Relaxed structures: Pnma Pt2Ge3(100) on P63mc AlN(10-10)

3 cells of Pt2Ge3(100) on 4 of AlN(10-10), with [001] along [1-210]; the film is strained by +0.0% and −3.5% in the plane and +2.0% along its normal. The learned potential PET-MAD placed the film on the substrate, for up to three pairs of terminations. DFT then relaxed up to 6 Å on each side of the interface, with the rest of the substrate held and the rest of the film rigid, and the same atoms of each slab alone.

The strained slab of Pnma Pt2Ge3(100) alone (36 Ge and 24 Pt atoms), relaxed in r2SCAN+rVV10:
60
Lattice="6.2031 0 0 0 9.9436 0 0 0 28.8" pbc="T T F"
Pt 0.949 2.564 6.697
Pt 0.958 5.86 6.688
Pt 0.953 9.19 6.695
Ge 4.885 5.869 7.338
Ge 4.877 2.561 7.363
Ge 4.885 9.182 7.36
Ge 1.905 0.905 8.106
Ge 1.91 4.212 8.112
Ge 1.907 7.525 8.098
Pt 4.158 0.886 9.114
Pt 4.162 4.242 9.115
Pt 4.162 7.514 9.105
Ge 0.299 0.901 10.041
Ge 0.3 4.213 10.042
Ge 0.301 7.526 10.038
Ge 3.229 2.56 10.78
Ge 3.221 5.878 10.798
Ge 3.224 9.178 10.787
Pt 0.966 2.556 11.839
Pt 0.96 5.871 11.839
Pt 0.962 9.184 11.835
Pt 4.748 0.901 12.054
Pt 4.748 4.215 12.054
Pt 4.748 7.53 12.054
Ge 2.496 0.898 13.115
Ge 2.496 4.212 13.115
Ge 2.496 7.527 13.115
Ge 5.434 2.57 13.827
Ge 5.434 5.884 13.827
Ge 5.434 9.199 13.827
Pt 1.582 2.547 14.783
Pt 1.582 5.862 14.783
Pt 1.582 9.176 14.783
Ge 3.867 2.534 15.778
Ge 3.867 5.849 15.778
Ge 3.867 9.163 15.778
Ge 0.765 0.878 16.452
Ge 0.765 4.193 16.452
Ge 0.765 7.507 16.452
Pt 4.684 0.88 17.425
Pt 4.684 4.195 17.425
Pt 4.684 7.509 17.425
Ge 2.329 0.882 18.407
Ge 2.329 4.196 18.407
Ge 2.329 7.511 18.407
Ge 5.604 2.537 19.151
Ge 5.604 5.851 19.151
Ge 5.604 9.166 19.151
Pt 1.632 2.538 20.202
Pt 1.632 5.853 20.202
Pt 1.632 9.167 20.202
Pt 4.051 0.882 20.322
Pt 4.051 4.196 20.322
Pt 4.051 7.511 20.322
Ge 0.165 0.878 21.525
Ge 0.165 4.192 21.525
Ge 0.165 7.507 21.525
Ge 3.337 2.536 22.142
Ge 3.337 5.851 22.142
Ge 3.337 9.165 22.142

The interface (56 Al, 36 Ge, 56 N and 24 Pt atoms), relaxed in r2SCAN+rVV10:
172
Lattice="6.2031 0 0 0 9.9436 0 0 0 48" pbc="T T F"
N 3.1 3.088 6.905
N 6.202 3.088 6.905
N 3.1 8.06 6.905
N 6.202 8.06 6.905
Al 3.099 4.838 7.101
Al 6.2 4.838 7.101
Al 3.099 9.81 7.101
Al 6.2 9.81 7.101
N 1.548 0.605 7.734
N 4.65 0.605 7.734
Al 1.55 2.504 7.671
Al 4.652 2.504 7.671
N 1.548 5.576 7.734
N 4.65 5.576 7.734
Al 1.55 7.476 7.671
Al 4.652 7.476 7.671
N 1.55 3.065 9.544
N 4.651 3.065 9.544
N 1.55 8.037 9.544
N 4.651 8.037 9.544
Al 1.55 4.949 9.58
Al 4.651 4.949 9.58
Al 1.55 9.921 9.58
Al 4.651 9.921 9.58
N 3.1 0.586 10.431
N 6.202 0.586 10.431
Al 3.101 2.49 10.427
Al 6.202 2.49 10.427
N 3.1 5.558 10.431
N 6.202 5.558 10.431
Al 3.101 7.461 10.427
Al 6.202 7.461 10.427
N 0 3.066 12.225
N 3.102 3.066 12.225
Al 0 4.963 12.225
Al 3.102 4.963 12.225
N 0 8.038 12.225
N 3.102 8.038 12.225
Al 0 9.935 12.225
Al 3.102 9.935 12.225
N 1.551 0.58 13.12
N 4.652 0.58 13.12
Al 1.551 2.478 13.12
Al 4.652 2.478 13.12
N 1.551 5.552 13.12
N 4.652 5.552 13.12
Al 1.551 7.449 13.12
Al 4.652 7.449 13.12
N 1.551 3.066 14.911
N 4.652 3.066 14.911
Al 1.551 4.963 14.911
Al 4.652 4.963 14.911
N 1.551 8.038 14.911
N 4.652 8.038 14.911
Al 1.551 9.935 14.911
Al 4.652 9.935 14.911
N 0 0.58 15.806
N 3.102 0.58 15.806
Al 0 2.478 15.806
Al 3.102 2.478 15.806
N 0 5.552 15.806
N 3.102 5.552 15.806
Al 0 7.449 15.806
Al 3.102 7.449 15.806
N 0 3.066 17.597
N 3.102 3.066 17.597
Al 0 4.963 17.597
Al 3.102 4.963 17.597
N 0 8.038 17.597
N 3.102 8.038 17.597
Al 0 9.935 17.597
Al 3.102 9.935 17.597
N 1.551 0.58 18.493
N 4.652 0.58 18.493
Al 1.551 2.478 18.493
Al 4.652 2.478 18.493
N 1.551 5.552 18.493
N 4.652 5.552 18.493
Al 1.551 7.449 18.493
Al 4.652 7.449 18.493
Al 1.549 0.003 20.299
N 1.549 3.065 20.267
N 4.654 3.079 20.289
Al 1.551 4.963 20.285
Al 4.654 4.978 20.317
N 4.654 8.027 20.285
N 1.546 8.051 20.279
Al 4.653 9.929 20.278
N 3.124 0.587 21.173
N 6.179 0.579 21.188
Al 0.009 2.475 21.159
Al 3.091 2.481 21.158
N 0.029 5.559 21.206
N 3.075 5.555 21.208
Al 3.088 7.446 21.16
Al 0.01 7.45 21.177
N 0.052 3.084 22.942
N 3.048 3.087 22.945
N 3.108 8.052 22.938
Al 0.042 4.978 23.031
Al 3.066 4.978 23.04
N 6.188 8.049 22.98
Al 0.014 9.939 23.006
Al 3.087 9.937 22.977
N 1.561 0.545 23.744
Al 4.651 2.586 23.729
Al 4.636 7.323 23.716
Al 1.549 2.354 23.818
N 4.662 5.487 23.767
N 4.639 0.675 23.923
Al 1.562 7.575 23.903
N 1.548 5.651 24.058
Ge 4.654 3.971 25.729
Ge 4.58 0.6 25.816
Ge 1.468 5.551 26.144
Ge 4.428 7.35 26.089
Ge 1.502 8.806 26.201
Ge 1.489 2.333 26.332
Pt 3.721 5.442 27.417
Pt 0.117 0.568 27.525
Pt 3.742 2.215 27.509
Pt 0.05 3.985 27.619
Pt 3.708 9.084 27.56
Pt 0.091 7.173 27.669
Ge 2.317 7.253 28.693
Ge 2.147 0.659 28.848
Ge 2.221 3.871 28.758
Ge 5.556 2.279 29.398
Ge 5.558 8.846 29.43
Ge 5.525 5.591 29.471
Pt 3.192 2.27 30.42
Pt 3.195 5.573 30.372
Pt 3.199 8.908 30.397
Ge 0.917 2.272 31.382
Ge 0.917 5.586 31.382
Ge 0.917 8.901 31.382
Ge 4.021 0.615 32.051
Ge 4.021 3.93 32.051
Ge 4.021 7.244 32.051
Pt 0.101 0.597 33.049
Pt 0.101 3.912 33.049
Pt 0.101 7.226 33.049
Ge 2.453 0.574 34.002
Ge 2.453 3.888 34.002
Ge 2.453 7.203 34.002
Ge 5.39 2.245 34.717
Ge 5.39 5.56 34.717
Ge 5.39 8.874 34.717
Pt 3.138 2.241 35.778
Pt 3.138 5.555 35.778
Pt 3.138 8.87 35.778
Pt 0.706 0.596 36.004
Pt 0.706 3.91 36.004
Pt 0.706 7.224 36.004
Ge 4.651 0.588 37.056
Ge 4.651 3.902 37.056
Ge 4.651 7.217 37.056
Ge 1.407 2.253 37.776
Ge 1.407 5.568 37.776
Ge 1.407 8.882 37.776
Pt 3.746 2.248 38.737
Pt 3.746 5.563 38.737
Pt 3.746 8.878 38.737
Ge 6.03 2.242 39.7
Ge 6.03 5.557 39.7
Ge 6.03 8.871 39.7
Ge 3.07 0.592 40.528
Ge 3.07 3.906 40.528
Ge 3.07 7.221 40.528
Pt 0.752 0.585 41.125
Pt 0.752 3.9 41.125
Pt 0.752 7.214 41.125

The strained slab of Pnma Pt2Ge3(100) alone (36 Ge and 24 Pt atoms), relaxed in r2SCAN+rVV10:
60
Lattice="6.2031 0 0 0 9.9436 0 0 0 28.8" pbc="T T F"
Ge 4.518 0.666 6.658
Ge 4.519 3.981 6.658
Ge 4.517 7.295 6.658
Ge 1.491 2.323 7.42
Ge 1.492 5.637 7.416
Ge 1.491 8.951 7.418
Pt 3.855 2.323 8.463
Pt 3.855 5.636 8.464
Pt 3.855 8.951 8.464
Pt 0.025 0.665 8.631
Pt 0.025 3.981 8.631
Pt 0.025 7.294 8.631
Ge 2.291 0.665 9.701
Ge 2.29 3.98 9.701
Ge 2.291 7.294 9.7
Ge 5.496 2.323 10.444
Ge 5.496 5.638 10.445
Ge 5.496 8.951 10.444
Pt 3.167 2.324 11.408
Pt 3.167 5.639 11.408
Pt 3.167 8.953 11.408
Ge 0.901 2.328 12.375
Ge 0.901 5.642 12.375
Ge 0.901 8.957 12.375
Ge 4.006 0.671 13.044
Ge 4.006 3.986 13.044
Ge 4.006 7.3 13.044
Pt 0.085 0.653 14.042
Pt 0.085 3.968 14.042
Pt 0.085 7.282 14.042
Ge 2.437 0.63 14.995
Ge 2.437 3.944 14.995
Ge 2.437 7.259 14.995
Ge 5.374 2.302 15.71
Ge 5.374 5.616 15.71
Ge 5.374 8.931 15.71
Pt 3.122 2.297 16.771
Pt 3.122 5.612 16.771
Pt 3.122 8.926 16.771
Pt 0.69 0.652 16.997
Pt 0.69 3.966 16.997
Pt 0.69 7.281 16.997
Ge 4.635 0.644 18.049
Ge 4.635 3.958 18.049
Ge 4.635 7.273 18.049
Ge 1.391 2.309 18.768
Ge 1.391 5.624 18.768
Ge 1.391 8.938 18.768
Pt 3.73 2.305 19.73
Pt 3.73 5.619 19.73
Pt 3.73 8.934 19.73
Ge 6.014 2.299 20.693
Ge 6.014 5.613 20.693
Ge 6.014 8.928 20.693
Ge 3.054 0.648 21.521
Ge 3.054 3.962 21.521
Ge 3.054 7.277 21.521
Pt 0.736 0.641 22.118
Pt 0.736 3.956 22.118
Pt 0.736 7.27 22.118
